Relaxed surfaces of ZnP2 (P21/c)

Miller indices refer to the conventional cell with roughly a = 8.8 Å, b = 7.3 Å, c = 7.5 Å, beta = 102.4°. A slab's termination, or an adsorbate's site, needn't be the most stable one. Unless it was free, the lattice is the bulk crystal's, which may come from another functional.

A (100) slab (32 P and 16 Zn atoms), relaxed in r2SCAN+rVV10:
48
Lattice="7.2344 0 0 0 7.5046 0 0 0 29.2621" pbc="T T F"
P 3.217 0.967 6.952
P 0.4 4.719 6.952
Zn 0.891 0.937 7.334
Zn 2.726 4.69 7.334
P 0.077 2.943 8.234
P 3.541 6.696 8.234
P 3.487 2.692 8.315
P 0.13 6.444 8.315
Zn 5.44 2.83 9.633
Zn 5.412 6.582 9.633
P 1.741 2.785 9.675
P 1.876 6.537 9.675
Zn 1.786 0.904 11.047
P 5.492 0.95 10.993
Zn 1.831 4.656 11.047
P 5.36 4.702 10.993
P 3.762 0.981 12.346
P 7.089 4.733 12.346
P 7.134 0.881 12.43
P 3.718 4.633 12.43
P 4.148 2.787 13.567
P 6.704 6.54 13.567
Zn 6.541 2.827 13.707
Zn 4.31 6.58 13.707
Zn 2.924 2.8 15.555
Zn 0.693 6.553 15.555
P 0.53 2.84 15.695
P 3.087 6.593 15.695
P 0.101 0.994 16.832
P 3.517 4.747 16.832
P 3.472 0.895 16.916
P 0.145 4.647 16.916
Zn 5.448 0.971 18.215
Zn 5.403 4.724 18.215
P 1.742 0.926 18.269
P 1.875 4.678 18.269
Zn 1.822 2.798 19.629
P 5.358 2.843 19.587
Zn 1.795 6.55 19.629
P 5.494 6.595 19.587
P 7.104 2.936 20.947
P 3.747 6.688 20.947
P 3.694 2.684 21.028
P 7.158 6.437 21.028
Zn 6.343 0.938 21.928
Zn 4.508 4.691 21.928
P 4.018 0.909 22.31
P 6.834 4.661 22.31

A (110) slab (32 P and 16 Zn atoms), relaxed in r2SCAN+rVV10:
48
Lattice="7.5046 0 0 -1.8764 11.2259 0 0 0 23.1757" pbc="T T F"
P 2.845 10.193 6.979
P 1.031 5.757 7.301
P 4.581 5.883 7.313
Zn 6.537 2.515 7.419
P 2.975 0.176 7.54
Zn 2.859 2.47 7.464
Zn -0.936 10.275 7.549
P 6.422 0.208 7.62
P 4.688 3.765 7.767
P 0.953 3.642 7.861
P 2.784 6.33 8.537
Zn -0.925 6.303 8.598
Zn 2.799 8.641 8.835
P -0.908 8.592 9.182
P 2.808 0.245 9.748
P 6.545 0.163 9.834
P 4.751 3.56 9.994
P 0.874 3.572 10.075
P 4.726 9.23 10.182
P 0.916 9.32 10.207
P 6.552 4.745 10.466
Zn 2.823 4.95 10.468
Zn 0.912 1.293 10.621
Zn 4.682 1.286 10.661
Zn 4.699 9.081 12.515
Zn 0.964 9.075 12.555
Zn 6.558 5.418 12.708
P 2.828 5.623 12.709
P 0.96 1.048 12.969
P 4.654 1.138 12.994
P 1.001 6.796 13.1
P 4.629 6.807 13.182
P 2.835 10.204 13.342
P -0.933 10.122 13.428
P 2.784 1.775 13.994
Zn 6.581 1.726 14.34
P 6.596 4.037 14.639
Zn 2.801 4.065 14.577
P 0.923 6.726 15.315
P 4.692 6.602 15.408
Zn 2.811 0.093 15.627
P -1.099 10.192 15.636
P 2.958 10.16 15.556
Zn -0.984 7.897 15.711
Zn 2.843 7.852 15.757
P 4.799 4.485 15.863
P 0.844 4.611 15.874
P 6.535 0.175 16.196

A (210) slab (48 P and 24 Zn atoms), relaxed in r2SCAN+rVV10 with the first 34 atoms held:
72
Lattice="7.5046 0 0 -1.8764 16.8235 0 0 0 26.4058" pbc="T T F"
Zn -0.928 8.61 10.919
Zn 0.93 3.201 11.031
Zn 4.682 3.167 11.05
P 0.887 5.534 11.246
P 4.733 5.526 11.179
P 0.989 13.827 11.469
P 4.647 13.835 11.536
Zn 0.945 16.161 11.684
Zn 4.698 16.194 11.664
Zn 2.804 10.752 11.795
P 6.547 6.479 12.019
P -0.919 10.677 12.004
Zn 2.824 6.699 12.053
P 4.696 0.088 12.821
P 0.944 0.009 12.868
P 0.981 2.183 13.162
P 4.639 2.238 13.201
P 4.741 10.902 13.204
P 0.895 10.957 13.243
P 0.932 13.131 13.538
P 4.684 13.052 13.585
P 2.795 2.463 14.401
Zn 6.556 6.441 14.353
P 2.833 6.66 14.387
Zn 6.576 2.388 14.611
Zn -0.946 13.802 14.722
Zn 2.806 13.769 14.742
P -0.99 16.136 14.937
P 2.857 16.128 14.87
P 0.989 7.606 15.16
P 4.647 7.613 15.227
Zn 0.945 9.939 15.375
Zn 4.698 9.972 15.355
Zn 2.804 4.53 15.486
P 4.738 2.297 6.781
Zn 0.951 2.05 7.38
P 2.957 3.211 7.724
P 6.461 3.212 7.824
P -0.9 16.682 8.222
Zn 4.701 0.478 8.306
Zn 2.848 5.399 8.431
Zn 6.54 5.451 8.414
P 0.947 6.379 9.193
P 4.686 6.494 9.155
P 1.007 8.551 9.425
P 6.706 0.243 9.494
P 2.706 0.314 9.53
P 4.61 8.637 9.466
P 2.807 2.509 9.822
P 6.563 2.404 9.895
P 2.835 12.886 10.578
P 2.792 8.667 10.739
Zn -0.942 12.729 10.962
Zn 2.817 0.41 15.444
P 6.588 4.473 15.667
P 6.545 0.254 15.828
P 2.817 10.735 16.511
P -0.932 10.631 16.584
P 4.77 4.503 16.939
P -0.831 12.826 16.876
P 2.674 12.897 16.912
P 0.869 4.589 16.981
P 0.928 6.761 17.213
P 4.694 6.645 17.251
Zn 2.84 7.689 17.991
Zn 6.532 7.741 17.975
Zn 4.679 12.661 18.1
P 0.899 13.281 18.184
P 2.919 9.928 18.582
P -1.081 9.929 18.682
Zn 0.925 11.09 19.026
P 4.642 10.842 19.624

A (100) slab (48 P and 24 Zn atoms), relaxed in r2SCAN+rVV10 with the first 28 atoms held:
72
Lattice="7.2344 0 0 0 7.5046 0 0 0 37.8462" pbc="T T F"
Zn 6.537 2.824 13.708
Zn 4.315 6.576 13.708
Zn 2.92 2.804 15.554
Zn 0.697 6.556 15.554
P 0.526 2.833 15.696
P 3.091 6.585 15.696
P 0.108 0.989 16.843
P 3.509 4.741 16.843
P 3.482 0.895 16.905
P 0.135 4.647 16.905
Zn 5.445 0.945 18.218
Zn 5.406 4.698 18.218
P 1.763 0.932 18.267
P 1.855 4.684 18.267
Zn 1.828 2.806 19.628
P 5.38 2.82 19.579
Zn 1.789 6.558 19.628
P 5.472 6.572 19.579
P 7.099 2.857 20.942
P 3.753 6.609 20.942
P 3.725 2.763 21.004
P 7.127 6.515 21.004
P 4.144 0.919 22.15
P 6.708 4.671 22.15
Zn 6.537 0.948 22.292
Zn 4.315 4.7 22.292
Zn 2.92 0.927 24.138
Zn 0.697 4.68 24.138
P 3.217 0.977 6.951
P 0.401 4.729 6.951
Zn 0.89 0.947 7.334
Zn 2.727 4.699 7.334
P 0.075 2.952 8.233
P 3.542 6.704 8.233
P 3.487 2.702 8.314
P 0.13 6.454 8.314
Zn 5.439 2.831 9.635
Zn 5.412 6.584 9.635
P 1.74 2.793 9.674
P 1.877 6.545 9.674
Zn 1.786 0.912 11.046
P 5.489 0.951 10.996
Zn 1.831 4.664 11.046
P 5.363 4.703 10.996
P 3.76 0.979 12.349
P 7.092 4.731 12.349
P 7.134 0.881 12.429
P 3.718 4.634 12.429
P 4.145 2.788 13.567
P 6.707 6.54 13.567
P 0.527 0.964 24.279
P 3.09 4.716 24.279
P 3.516 2.87 25.417
P 0.101 6.622 25.417
P 0.143 2.773 25.497
P 3.474 6.525 25.497
Zn 5.404 2.84 26.8
Zn 5.448 6.592 26.8
P 1.872 2.801 26.851
P 1.746 6.553 26.851
Zn 1.822 0.92 28.211
P 5.358 0.958 28.172
Zn 1.795 4.672 28.211
P 5.494 4.711 28.172
P 7.105 1.049 29.532
P 3.747 4.802 29.532
P 3.693 0.799 29.614
P 7.159 4.552 29.614
Zn 4.508 2.805 30.513
Zn 6.344 6.557 30.513
P 6.834 2.775 30.895
P 4.018 6.527 30.895

A (110) slab (48 P and 24 Zn atoms), relaxed in r2SCAN+rVV10 with the first 28 atoms held:
72
Lattice="7.5046 0 0 -1.8764 11.2259 0 0 0 28.7075" pbc="T T F"
Zn 0.93 1.288 10.644
Zn 4.682 1.263 10.674
Zn 0.945 9.08 12.532
Zn 4.698 9.105 12.502
Zn 6.556 5.44 12.716
P 2.833 5.659 12.676
P 0.981 1.027 12.992
P 4.639 1.092 13.011
P 0.989 6.805 13.095
P 4.647 6.835 13.156
P -0.933 10.103 13.429
P 2.82 10.163 13.358
P 2.795 1.699 14.07
Zn 6.576 1.697 14.292
Zn 2.804 4.008 14.415
P 6.585 4.006 14.637
P 0.932 6.828 15.279
P 4.684 6.769 15.349
P -0.99 10.126 15.612
P 2.857 10.096 15.551
P 4.741 4.613 15.697
P 0.895 4.678 15.715
P 6.547 0.047 16.031
Zn 2.824 0.265 15.992
Zn 2.806 7.826 16.206
Zn -0.946 7.851 16.176
Zn 4.698 4.443 18.034
Zn 0.945 4.418 18.063
P 2.853 10.196 6.975
P 1.032 5.749 7.305
P 4.591 5.873 7.314
Zn 6.542 2.514 7.419
P 2.98 0.175 7.534
Zn 2.863 2.467 7.466
Zn -0.932 10.275 7.54
P 6.429 0.211 7.621
P 4.693 3.757 7.772
P 0.957 3.636 7.868
P 2.791 6.329 8.529
Zn -0.922 6.297 8.606
Zn 2.805 8.641 8.826
P -0.909 8.59 9.17
P 2.812 0.237 9.743
P 6.557 0.166 9.837
P 4.754 3.545 10.002
P 0.881 3.565 10.084
P 4.728 9.233 10.172
P 0.918 9.311 10.191
P 6.555 4.732 10.478
Zn 2.83 4.947 10.453
P 2.825 0.974 18.229
Zn 6.551 0.758 18.255
P -0.919 7.62 18.517
P 2.776 7.698 18.535
P 0.994 2.14 18.624
P 4.626 2.16 18.706
P 2.823 5.539 18.87
P 6.568 5.468 18.964
P 0.908 8.342 19.538
Zn 4.699 8.29 19.881
Zn 0.921 10.635 20.102
P 4.713 10.603 20.178
P 0.918 2.069 20.839
P 4.687 1.948 20.935
P 2.951 5.494 21.087
Zn 6.517 3.239 21.242
P 6.4 5.531 21.174
Zn 0.931 6.656 21.168
Zn 2.838 3.192 21.288
P 2.912 11.059 21.393
P -1.033 11.182 21.403
P 4.651 6.735 21.732
